Relaxed structures from a DFT study of interstitial H in amorphous In-Ga-Zn oxide (In:Ga:Zn = 1:1:2)

They can include metastable forms and reference structures, such as a clean host or a free molecule. Learned potentials proposed many of the starting structures, and made any amorphous part.

A periodic cell (Ga18HIn18O90Zn36, charge +1), relaxed in r2SCAN:
163
Lattice="12.9094 0 0 0 12.9094 0 0 0 12.9094" pbc="T T T"
Ga 9.504 0.132 0.053
O 6.039 6.035 0.108
O 7.443 8.91 0.081
Ga 7.602 2.73 0.2
O 4.32 3.541 0.258
Ga 9.213 8.412 0.265
O 6.491 1.302 0.36
O 0.323 4.775 0.529
O 2.637 7.194 0.51
O 2.686 10.327 0.478
Zn 3.878 11.838 0.494
In 11.101 5.622 0.611
Ga 3.638 8.761 0.619
O 9.256 6.649 0.703
O 0.804 0.141 0.796
O 5.807 11.62 0.785
Ga 11.994 8.861 0.948
O 3.607 0.737 1.228
Zn 7.596 5.874 1.173
Zn 12.303 11.856 1.254
Zn 6.371 9.851 1.392
In 0.944 6.62 1.513
O 10.301 9.191 1.552
O 9.09 12.228 1.611
O 10.915 3.812 1.685
O 7.654 3.872 1.691
H 1.282 9.475 1.733
Ga 1.943 0.805 2.036
Zn 5.285 1.43 1.951
In 3.23 4.027 1.979
O 4.809 8.854 1.995
O 0.637 8.832 2.1
Zn 7.215 12.323 2.069
O 1.653 2.612 2.2
In 12.889 3.795 2.46
O 11.945 6.573 2.453
Zn 9.372 3.97 2.728
O 1.714 5.252 2.91
O 7.403 10.468 2.949
Zn 6.127 4.421 2.989
O 4.457 5.485 2.962
O 6.992 6.384 2.986
In 9.521 10.535 3.005
O 11.864 11.056 3.009
O 4.613 2.861 3.082
O 6.598 0.794 3.223
In 5.133 7.389 3.399
O 2.021 12.839 3.626
O 12.089 1.243 3.838
Zn 8.443 7.195 3.845
Zn 12.881 9.555 3.912
O 9.434 5.496 4.146
O 9.145 2.654 4.259
O 9.444 8.714 4.329
Ga 11.55 12.42 4.265
Ga 7.528 1.751 4.429
O 12.242 4.273 4.416
Zn 2.945 5.587 4.404
In 11.525 6.293 4.485
O 9.79 12.031 4.477
Zn 6.456 10.247 4.621
Zn 2.981 11.512 4.66
Zn 0.973 0.948 4.798
O 6.579 3.435 4.75
O 1.581 10.129 4.799
Ga 4.659 2.929 4.949
In 11.148 2.675 5.017
O 3.469 7.318 5.003
O 6.065 8.388 4.951
O 4.916 11.422 4.95
O 12.779 8.004 5.149
Zn 8.267 4.326 5.222
O 3.361 4.089 5.465
Zn 1.874 8.303 5.585
Ga 5.547 0.011 5.814
O 12.507 12.308 5.841
O 7.325 0.614 5.866
O 4.527 1.485 5.992
Ga 8.997 9.006 6.105
O 7.831 10.473 6.144
Zn 8.783 12.244 6.075
O 1.189 1.996 6.277
Zn 0.861 10.939 6.461
O 11.047 6.327 6.557
In 4.853 8.016 6.59
O 2.584 11.957 6.71
Zn 2.104 3.575 6.774
O 8.246 7.456 6.807
O 10.861 2.152 6.945
O 8.872 4.297 7.021
O 3.082 9.225 6.992
O 10.507 9.322 7.124
Zn 11.566 0.351 7.3
Ga 9.394 6.076 7.253
In 12.091 7.972 7.408
Zn 1.877 0.703 7.512
Ga 3.927 10.916 7.525
O 5.403 12.216 7.587
O 1.111 7.225 7.735
O 9.785 12.564 7.692
O 5.771 6.559 7.823
O 5.417 9.614 7.927
Zn 6.891 10.834 7.866
Ga 9.832 3.135 8.085
O 0.312 10.082 8.137
O 3.21 4.925 8.258
Zn 10.239 10.654 8.401
O 0.112 0.555 8.563
Zn 5.16 0.974 8.593
O 1.201 3.58 8.566
Zn 1.317 5.571 8.744
Zn 7.41 7.258 8.681
In 1.954 8.887 8.793
Ga 4.49 5.978 8.944
O 3.132 0.921 9.021
O 5.222 2.834 9.134
O 9.035 6.144 9.073
O 8.349 10.793 9.086
Zn 12.807 2.393 9.215
O 11.062 3.968 9.198
O 3.658 7.648 9.41
O 3.316 10.783 9.379
Zn 12.886 11.668 9.361
O 9.04 2.213 9.544
In 3.201 3.177 9.532
O 11.741 7.095 9.469
In 8.78 12.896 9.552
O 6.761 0.659 9.883
Ga 10.623 5.721 9.892
O 11.035 11.533 9.895
Zn 6.932 2.617 10.014
In 4.94 9.337 10.012
O 6.847 8.205 10.243
Ga 2.915 12.442 10.24
O 4.398 5.359 10.736
O 1.246 5.737 10.755
O 1.46 8.67 10.861
O 6.057 10.818 10.873
O 1.206 12.057 10.912
Zn 12.873 7.37 10.977
In 7.95 9.986 10.99
O 12.412 2.333 11.175
In 10.417 2.956 11.163
O 2.285 2.722 11.326
In 2.909 6.924 11.328
O 4.052 0.027 11.612
O 6.952 3.67 11.637
O 10.54 4.989 11.59
O 8.495 12.22 11.601
O 9.804 9.282 11.652
Zn 11.011 10.826 11.651
Zn 0.893 3.982 11.772
In 6.254 12.665 11.788
O 4.463 8.405 11.904
Zn 1.352 10.329 11.94
Zn 0.085 0.643 11.972
Zn 6.297 7.584 12.012
Ga 5.397 4.601 12.104
Zn 3.536 1.818 12.451
O 9.245 1.981 12.619
O 11.253 12.637 12.61
O 12.269 7.365 12.831
O 12.516 10.296 12.853

A periodic cell (Ga18HIn18O90Zn36, charge +1), relaxed in HSE06:
163
Lattice="12.9094 0 0 0 12.9094 0 0 0 12.9094" pbc="T T T"
Ga 9.498 0.14 0.047
O 6.065 6.043 0.105
O 7.443 8.911 0.084
Ga 7.603 2.734 0.19
O 6.483 1.315 0.336
O 4.304 3.571 0.263
Ga 9.208 8.414 0.264
O 0.327 4.785 0.522
O 2.616 7.221 0.497
O 2.692 10.336 0.483
Zn 3.881 11.857 0.493
In 11.103 5.618 0.611
Ga 3.634 8.77 0.623
O 9.271 6.654 0.701
O 0.783 0.167 0.814
O 5.809 11.631 0.783
Ga 11.987 8.871 0.933
O 3.594 0.759 1.221
Zn 7.61 5.878 1.177
Zn 12.297 11.861 1.258
Zn 6.364 9.858 1.39
In 0.942 6.62 1.501
O 10.3 9.185 1.55
O 9.093 12.223 1.598
O 10.934 3.82 1.693
O 7.665 3.872 1.682
H 1.266 9.459 1.73
Zn 5.283 1.439 1.942
Ga 1.937 0.826 2.038
In 3.238 4.026 1.995
O 4.812 8.834 1.99
O 0.62 8.821 2.09
Zn 7.221 12.321 2.071
O 1.647 2.632 2.209
In 12.9 3.837 2.459
O 11.972 6.51 2.47
Zn 9.381 3.954 2.726
O 1.733 5.264 2.893
O 7.403 10.47 2.944
Zn 6.138 4.429 2.995
O 4.466 5.492 2.967
O 7 6.385 2.994
In 9.511 10.525 2.997
O 11.858 11.042 3.012
O 4.618 2.871 3.088
O 6.62 0.822 3.191
In 5.144 7.388 3.401
O 2.032 12.847 3.615
O 12.06 1.208 3.852
Zn 8.467 7.172 3.857
Zn 12.884 9.533 3.909
O 9.453 5.482 4.154
O 9.146 2.651 4.264
O 9.429 8.724 4.328
Ga 11.533 12.388 4.274
Ga 7.522 1.755 4.425
O 12.251 4.245 4.424
Zn 2.962 5.589 4.402
In 11.548 6.262 4.5
O 9.78 11.999 4.475
Zn 6.461 10.242 4.622
Zn 2.982 11.508 4.649
Zn 0.941 0.913 4.789
O 6.585 3.438 4.752
O 1.577 10.12 4.796
O 4.925 11.437 4.923
In 11.146 2.656 5.004
Ga 4.666 2.938 4.953
O 3.472 7.318 5.008
O 6.04 8.391 4.955
Zn 8.282 4.311 5.237
O 12.779 7.979 5.15
O 3.364 4.091 5.471
Zn 1.877 8.302 5.583
Ga 5.543 0.006 5.813
O 7.322 0.601 5.84
O 12.491 12.287 5.844
O 4.554 1.495 5.99
Ga 9.007 8.998 6.106
Zn 8.779 12.236 6.075
O 7.836 10.46 6.154
O 1.201 1.959 6.262
Zn 0.865 10.931 6.46
O 11.046 6.323 6.559
In 4.843 8.022 6.59
Zn 2.075 3.553 6.736
O 2.593 11.943 6.703
O 8.257 7.448 6.802
O 10.856 2.156 6.931
O 8.875 4.297 7.036
O 3.081 9.218 7.002
O 10.506 9.303 7.141
Zn 11.559 0.353 7.303
Ga 9.398 6.074 7.262
In 12.083 7.955 7.418
Zn 1.878 0.681 7.51
Ga 3.921 10.911 7.539
O 5.399 12.209 7.577
O 9.772 12.566 7.702
O 5.749 6.58 7.83
O 1.094 7.225 7.754
O 5.403 9.614 7.934
Zn 6.886 10.819 7.862
Ga 9.841 3.13 8.086
O 0.329 10.074 8.134
O 3.217 4.934 8.291
Zn 10.221 10.649 8.411
O 1.213 3.57 8.54
O 0.115 0.539 8.557
Zn 5.159 0.972 8.588
Zn 7.403 7.251 8.682
Zn 1.331 5.565 8.753
In 1.949 8.879 8.791
O 3.133 0.916 9.02
Ga 4.484 6 8.963
O 5.215 2.837 9.122
O 9.029 6.148 9.076
O 8.335 10.805 9.098
Zn 12.845 2.37 9.226
O 11.045 3.976 9.206
O 3.652 7.669 9.421
O 3.324 10.79 9.387
Zn 12.9 11.654 9.364
O 9.055 2.202 9.542
In 3.204 3.168 9.501
O 11.722 7.091 9.483
In 8.756 12.902 9.545
O 6.755 0.667 9.885
Ga 10.607 5.72 9.903
O 11.058 11.506 9.887
Zn 6.918 2.627 10.012
In 4.939 9.348 10.017
O 6.841 8.219 10.239
Ga 2.921 12.445 10.245
O 4.422 5.418 10.758
O 1.26 5.754 10.758
O 1.454 8.676 10.854
O 6.058 10.819 10.886
O 1.218 12.061 10.915
Zn 12.873 7.369 10.978
In 7.941 9.987 10.989
O 12.407 2.327 11.165
In 10.424 2.956 11.154
O 2.308 2.747 11.3
In 2.908 6.949 11.328
O 4.06 0.037 11.608
O 6.935 3.672 11.638
O 10.535 4.978 11.597
Zn 11.003 10.832 11.648
O 8.494 12.24 11.589
O 9.784 9.295 11.659
Zn 0.92 4 11.77
In 6.255 12.666 11.787
O 4.455 8.424 11.906
Zn 1.355 10.331 11.945
Zn 0.066 0.638 11.983
Zn 6.284 7.6 12.013
Ga 5.395 4.62 12.115
Zn 3.546 1.838 12.44
O 9.247 1.991 12.61
O 11.241 12.635 12.612
O 12.258 7.365 12.841
O 12.514 10.303 12.852

A periodic cell (Ga18HIn18O90Zn36, charge -1), relaxed in r2SCAN:
163
Lattice="12.9094 0 0 0 12.9094 0 0 0 12.9094" pbc="T T T"
Ga 9.552 0.353 0.039
O 6.066 6.022 0.091
Ga 7.613 2.778 0.154
O 7.457 8.816 0.173
O 4.349 3.569 0.305
Ga 9.177 8.157 0.348
O 2.794 10.42 0.35
O 6.532 1.335 0.374
O 0.385 4.843 0.547
O 2.664 7.211 0.539
Zn 3.94 11.912 0.489
In 11.144 5.561 0.668
Ga 3.6 8.815 0.657
O 0.864 0.178 0.798
O 5.856 11.672 0.792
Ga 12.034 8.937 0.891
O 3.642 0.799 1.241
Zn 7.525 5.809 1.223
Zn 12.347 11.902 1.233
O 9.286 6.574 1.296
O 10.269 9.227 1.376
Zn 6.381 9.891 1.368
In 0.946 6.726 1.585
O 9.134 12.367 1.569
O 10.989 3.714 1.707
O 7.649 3.843 1.71
Zn 5.327 1.493 1.958
In 3.26 4.069 2.017
O 4.825 8.874 2.003
Zn 7.265 12.4 2.037
Ga 1.974 0.866 2.052
O 0.501 8.728 2.068
O 1.671 2.669 2.247
In 0.031 3.945 2.532
O 12.031 6.21 2.579
Zn 9.408 3.923 2.681
O 1.791 5.317 2.943
O 7.442 10.53 2.908
In 9.556 10.554 2.899
O 11.853 11.054 2.944
O 4.509 5.509 3.016
O 4.635 2.884 3.139
Zn 6.164 4.431 3.078
O 7.043 6.355 3.074
O 6.596 0.81 3.254
In 5.212 7.415 3.413
Zn 8.784 7.088 3.466
O 2.069 12.874 3.629
O 12.099 1.171 3.81
Zn 0.088 9.475 3.769
O 9.141 2.65 4.22
O 9.565 5.414 4.15
O 9.464 8.707 4.219
Ga 11.557 12.359 4.255
Ga 7.545 1.757 4.455
Zn 3.002 5.599 4.453
O 9.792 11.993 4.45
O 12.375 4.188 4.577
In 11.634 6.206 4.625
Zn 6.497 10.278 4.574
Zn 2.996 11.51 4.642
Zn 0.952 0.928 4.786
O 6.612 3.443 4.821
O 1.586 10.144 4.783
In 11.144 2.621 4.941
O 4.936 11.458 4.854
Ga 4.689 2.935 5.007
O 3.47 7.339 5.033
O 6.021 8.468 4.98
Zn 8.328 4.366 5.234
O 12.828 7.972 5.188
O 3.364 4.074 5.504
Zn 1.869 8.319 5.576
O 12.489 12.274 5.848
Ga 5.578 12.899 5.782
O 7.358 0.587 5.868
Ga 9.006 8.937 6.004
O 4.607 1.494 6.07
O 7.85 10.432 6.129
Zn 8.81 12.203 6.058
O 1.177 1.957 6.275
Zn 0.866 10.922 6.446
In 4.82 8.048 6.599
O 11.098 6.325 6.666
O 2.591 11.958 6.71
O 10.662 1.999 6.792
Zn 2.056 3.553 6.759
O 8.315 7.431 6.84
O 8.918 4.318 7.041
O 3.053 9.24 7.02
O 10.499 9.345 7.046
Zn 11.54 0.329 7.303
Ga 9.463 6.06 7.394
Zn 1.836 0.682 7.536
In 12.074 8.025 7.489
O 5.418 12.176 7.539
Ga 3.922 10.925 7.557
O 9.752 12.517 7.721
O 5.718 6.553 7.785
O 1.053 7.214 7.862
Zn 6.922 10.77 7.857
Ga 9.822 3.049 8.036
O 5.403 9.611 7.965
O 0.342 10.083 8.13
O 3.183 4.972 8.275
Zn 10.21 10.622 8.388
Zn 5.12 1.015 8.469
O 0.078 0.553 8.569
O 1.228 3.536 8.565
Zn 7.338 7.263 8.623
Zn 1.294 5.53 8.777
In 1.95 8.881 8.835
O 3.131 0.932 9.004
O 5.202 2.889 9.046
Ga 4.458 6.023 8.96
O 11.165 3.613 9.135
O 8.349 10.746 9.14
Zn 12.739 2.404 9.215
O 8.911 6.146 9.153
O 3.663 7.692 9.447
O 3.355 10.823 9.418
Zn 0.022 11.661 9.386
In 8.659 0.034 9.49
O 8.874 2.259 9.467
In 3.199 3.189 9.512
O 11.572 7.356 9.57
O 6.631 0.64 9.791
Zn 6.902 2.63 9.921
O 11.114 11.387 9.864
In 4.956 9.402 10.079
O 6.77 8.173 10.216
Ga 2.944 12.489 10.268
Ga 10.118 6.62 10.442
O 4.382 5.398 10.751
O 1.232 5.767 10.769
O 1.451 8.689 10.904
O 1.235 12.122 10.918
Zn 12.862 7.36 10.989
In 8.071 9.772 11
O 6.211 10.754 10.994
In 10.429 3.162 11.06
O 12.456 2.473 11.267
O 2.343 2.77 11.341
In 2.894 6.964 11.363
O 9.423 7.994 11.452
O 4.115 0.082 11.605
O 6.898 3.66 11.589
O 10.407 5.181 11.626
O 8.502 12.632 11.553
Zn 10.927 11.04 11.685
Zn 0.893 3.997 11.793
In 6.321 12.68 11.768
O 4.463 8.428 11.94
Zn 0.123 0.786 12.021
Zn 6.267 7.6 12.024
Zn 1.348 10.383 11.971
Ga 5.379 4.606 12.089
H 9.475 10.398 12.073
Zn 3.581 1.857 12.458
O 9.328 2.218 12.618
O 11.296 12.798 12.616
O 12.162 7.36 12.837
O 12.46 10.379 12.759

A periodic cell (Ga18HIn18O90Zn36, charge -1), relaxed in HSE06:
163
Lattice="12.9094 0 0 0 12.9094 0 0 0 12.9094" pbc="T T T"
Ga 9.546 0.352 0.027
Ga 7.612 2.779 0.142
O 6.098 6.026 0.082
O 7.458 8.817 0.171
O 4.34 3.595 0.312
Ga 9.178 8.169 0.339
O 6.526 1.343 0.354
O 2.798 10.425 0.362
O 0.385 4.856 0.548
O 2.647 7.234 0.528
Zn 3.944 11.924 0.488
In 11.15 5.572 0.671
Ga 3.599 8.822 0.66
O 0.841 0.201 0.819
O 5.86 11.678 0.789
Ga 12.029 8.933 0.898
O 3.632 0.814 1.237
Zn 7.542 5.81 1.227
Zn 12.34 11.901 1.235
O 9.299 6.588 1.286
O 10.264 9.235 1.373
Zn 6.38 9.893 1.368
In 0.95 6.722 1.583
O 9.138 12.368 1.557
O 10.999 3.731 1.703
O 7.658 3.844 1.697
Zn 5.325 1.499 1.951
In 3.265 4.067 2.029
O 4.83 8.856 1.999
Zn 7.272 12.399 2.038
Ga 1.97 0.882 2.054
O 0.488 8.707 2.071
O 1.667 2.684 2.248
In 0.035 3.963 2.525
O 12.047 6.196 2.589
Zn 9.415 3.92 2.68
O 1.804 5.32 2.931
O 7.445 10.532 2.905
In 9.549 10.548 2.898
O 11.846 11.046 2.949
O 4.513 5.516 3.016
O 4.639 2.895 3.142
Zn 6.169 4.436 3.079
O 7.044 6.356 3.074
O 6.617 0.836 3.225
In 5.218 7.412 3.412
Zn 8.793 7.08 3.467
O 2.076 12.886 3.623
O 12.073 1.151 3.823
Zn 0.092 9.46 3.77
O 9.142 2.654 4.225
O 9.575 5.414 4.154
O 9.45 8.712 4.22
Ga 11.543 12.339 4.26
Ga 7.541 1.765 4.45
Zn 3.015 5.6 4.449
O 9.786 11.97 4.45
O 12.364 4.171 4.566
In 11.648 6.189 4.631
Zn 6.499 10.273 4.575
Zn 2.998 11.512 4.633
Zn 0.925 0.901 4.782
O 6.617 3.447 4.82
O 1.589 10.136 4.779
O 4.945 11.471 4.836
In 11.139 2.61 4.935
Ga 4.694 2.944 5.009
O 3.474 7.335 5.041
O 6 8.468 4.977
Zn 8.339 4.363 5.244
O 12.831 7.95 5.188
O 3.371 4.079 5.511
Zn 1.874 8.317 5.574
O 7.355 0.578 5.843
O 12.48 12.261 5.846
Ga 5.575 12.897 5.783
Ga 9.017 8.93 6.008
O 4.625 1.499 6.056
O 7.856 10.42 6.135
Zn 8.806 12.197 6.059
O 1.194 1.928 6.266
Zn 0.872 10.917 6.441
In 4.815 8.051 6.597
Zn 2.038 3.535 6.732
O 11.099 6.326 6.662
O 2.598 11.947 6.709
O 10.671 2.007 6.786
O 8.325 7.425 6.842
O 8.932 4.32 7.048
O 3.058 9.233 7.028
O 10.5 9.328 7.062
Zn 11.535 0.328 7.303
Ga 9.47 6.061 7.399
Zn 1.831 0.664 7.543
In 12.07 8.012 7.497
O 5.414 12.171 7.531
Ga 3.919 10.92 7.567
O 9.74 12.521 7.735
O 5.698 6.57 7.793
O 1.041 7.215 7.873
Zn 6.915 10.756 7.851
Ga 9.815 3.034 8.037
O 5.394 9.609 7.968
O 0.362 10.072 8.121
O 3.19 4.976 8.31
Zn 10.19 10.619 8.397
Zn 5.113 1.006 8.476
O 1.235 3.533 8.546
O 0.071 0.543 8.572
Zn 7.334 7.248 8.624
Zn 1.307 5.53 8.789
In 1.948 8.871 8.829
O 3.127 0.924 9.009
O 5.19 2.885 9.038
Ga 4.453 6.04 8.979
O 8.334 10.757 9.147
Zn 12.75 2.402 9.219
O 11.15 3.575 9.15
O 8.916 6.149 9.154
O 8.852 2.246 9.444
O 3.368 10.828 9.424
Zn 0.035 11.646 9.387
In 8.624 0.041 9.482
In 3.196 3.18 9.49
O 3.657 7.708 9.456
O 11.569 7.343 9.574
O 6.615 0.64 9.8
Zn 6.891 2.638 9.912
O 11.146 11.32 9.864
In 4.957 9.406 10.079
O 6.767 8.183 10.211
Ga 2.95 12.485 10.275
Ga 10.114 6.622 10.448
O 4.405 5.453 10.773
O 1.245 5.782 10.776
O 1.45 8.696 10.895
O 1.247 12.117 10.922
Zn 12.863 7.366 10.991
In 8.059 9.772 10.995
O 6.208 10.753 10.998
In 10.447 3.169 11.074
O 12.465 2.482 11.273
O 2.371 2.798 11.326
In 2.894 6.985 11.364
O 9.42 8.002 11.446
O 8.498 12.646 11.539
O 4.119 0.085 11.606
O 6.879 3.658 11.589
O 10.412 5.182 11.631
Zn 10.928 11.029 11.685
Zn 0.911 4.01 11.795
In 6.321 12.675 11.769
O 4.457 8.444 11.94
Zn 0.104 0.786 12.035
Zn 6.257 7.613 12.026
Zn 1.349 10.381 11.981
Ga 5.378 4.623 12.099
H 9.444 10.399 12.074
Zn 3.595 1.873 12.451
O 9.326 2.219 12.599
O 11.285 12.792 12.608
O 12.149 7.364 12.84
O 12.46 10.375 12.775

A periodic cell (Ga18HIn18O90Zn36, charge +1), relaxed in r2SCAN:
163
Lattice="12.9094 0 0 0 12.9094 0 0 0 12.9094" pbc="T T T"
Ga 9.495 0.151 0.068
O 6.028 6.067 0.128
O 7.463 8.911 0.087
Ga 7.592 2.746 0.198
Ga 9.251 8.411 0.247
O 6.469 1.32 0.349
O 4.317 3.567 0.269
O 0.352 4.836 0.514
O 2.667 7.113 0.503
O 2.684 10.318 0.504
Zn 3.925 11.93 0.495
In 11.106 5.616 0.589
O 9.26 6.649 0.694
Ga 3.663 8.638 0.667
O 0.852 0.102 0.779
O 5.805 11.612 0.783
Ga 12.066 8.925 0.963
O 3.592 0.789 1.229
Zn 7.6 5.89 1.176
H 2.033 10.297 1.235
Zn 12.292 11.885 1.265
Zn 6.383 9.841 1.392
O 10.327 9.2 1.527
O 10.908 3.768 1.632
In 0.925 6.712 1.57
O 9.076 12.231 1.613
O 7.645 3.882 1.691
Zn 5.279 1.481 1.947
Ga 1.92 0.862 2.039
In 3.209 4.071 1.978
O 0.638 8.779 2.049
O 4.793 8.878 2.038
Zn 7.208 12.319 2.089
O 1.612 2.662 2.178
In 12.87 3.92 2.466
O 11.956 6.311 2.502
Zn 9.391 3.965 2.707
O 1.733 5.3 2.926
O 7.402 10.466 2.948
Zn 6.128 4.433 2.991
O 4.468 5.502 2.978
O 7.005 6.395 2.994
In 9.533 10.511 2.988
O 11.874 11.038 2.983
O 4.582 2.884 3.087
O 6.576 0.804 3.21
In 5.153 7.393 3.439
O 2.036 12.829 3.594
O 12.079 1.17 3.821
Zn 8.482 7.174 3.836
Zn 0.095 9.462 3.782
O 9.137 2.641 4.237
O 9.443 5.469 4.15
O 9.443 8.71 4.328
Ga 11.555 12.351 4.271
Ga 7.517 1.752 4.417
Zn 2.953 5.599 4.424
O 12.265 4.217 4.473
In 11.545 6.241 4.535
O 9.791 11.986 4.479
Zn 6.464 10.258 4.627
O 6.572 3.435 4.745
Zn 2.976 11.503 4.664
Zn 0.951 0.894 4.778
O 1.589 10.112 4.81
O 4.914 11.429 4.943
In 11.145 2.611 4.979
Ga 4.65 2.938 4.953
O 3.485 7.322 5.032
O 6.072 8.405 4.976
Zn 8.278 4.304 5.22
O 12.791 7.963 5.155
O 3.346 4.091 5.482
Zn 1.865 8.277 5.614
Ga 5.541 0.016 5.809
O 7.322 0.608 5.848
O 12.503 12.282 5.854
O 4.53 1.495 6
Ga 8.998 9.007 6.102
Zn 8.783 12.243 6.065
O 1.158 1.953 6.249
O 7.83 10.474 6.15
Zn 0.853 10.911 6.457
O 11.037 6.309 6.587
In 4.857 8.029 6.609
Zn 2.041 3.546 6.718
O 2.577 11.955 6.71
O 8.247 7.465 6.819
O 10.836 2.14 6.922
O 8.847 4.291 7.032
O 3.084 9.234 7.005
O 10.505 9.322 7.131
Zn 11.563 0.356 7.291
Ga 9.373 6.068 7.259
In 12.086 7.967 7.4
Zn 1.862 0.696 7.508
Ga 3.924 10.925 7.529
O 5.401 12.226 7.584
O 1.119 7.239 7.718
O 9.781 12.562 7.683
O 5.782 6.576 7.839
O 5.417 9.632 7.936
Zn 6.894 10.849 7.865
Ga 9.834 3.131 8.073
O 0.312 10.095 8.159
O 3.217 4.955 8.281
Zn 10.231 10.659 8.401
O 1.201 3.586 8.515
O 0.101 0.583 8.564
Zn 5.17 0.994 8.573
Zn 1.326 5.579 8.723
Zn 7.422 7.273 8.696
In 1.952 8.888 8.79
O 3.134 0.933 9.007
Ga 4.504 5.997 8.959
O 5.226 2.845 9.132
O 9.034 6.139 9.083
O 8.344 10.804 9.094
Zn 12.791 2.431 9.207
O 11.079 3.956 9.179
Zn 12.863 11.7 9.341
O 3.664 7.671 9.426
O 3.313 10.796 9.388
O 9.047 2.22 9.546
In 3.197 3.186 9.493
O 11.755 7.089 9.46
In 8.796 12.905 9.552
O 6.769 0.674 9.877
Ga 10.636 5.713 9.872
O 11.015 11.57 9.893
Zn 6.936 2.634 10.014
In 4.939 9.358 10.015
Ga 2.918 12.462 10.228
O 6.835 8.22 10.251
O 1.241 5.744 10.73
O 4.421 5.401 10.752
O 1.456 8.655 10.865
O 6.051 10.836 10.884
O 1.208 12.076 10.894
Zn 12.848 7.343 11.006
In 7.944 10.001 10.998
O 12.421 2.343 11.175
In 10.422 2.954 11.17
O 2.295 2.748 11.3
In 2.902 6.915 11.319
O 4.042 0.032 11.619
O 6.945 3.692 11.638
O 10.541 4.986 11.569
O 9.801 9.299 11.629
O 8.498 12.23 11.607
Zn 10.981 10.86 11.653
Zn 0.914 4.005 11.79
Zn 1.251 10.326 11.805
In 6.271 12.686 11.778
O 4.446 8.459 11.928
Zn 0.084 0.664 11.988
Zn 6.299 7.602 12.014
Ga 5.398 4.626 12.12
Zn 3.532 1.859 12.443
O 9.224 1.989 12.61
O 11.248 12.674 12.626
O 12.207 7.394 12.835
O 12.515 10.35 12.809
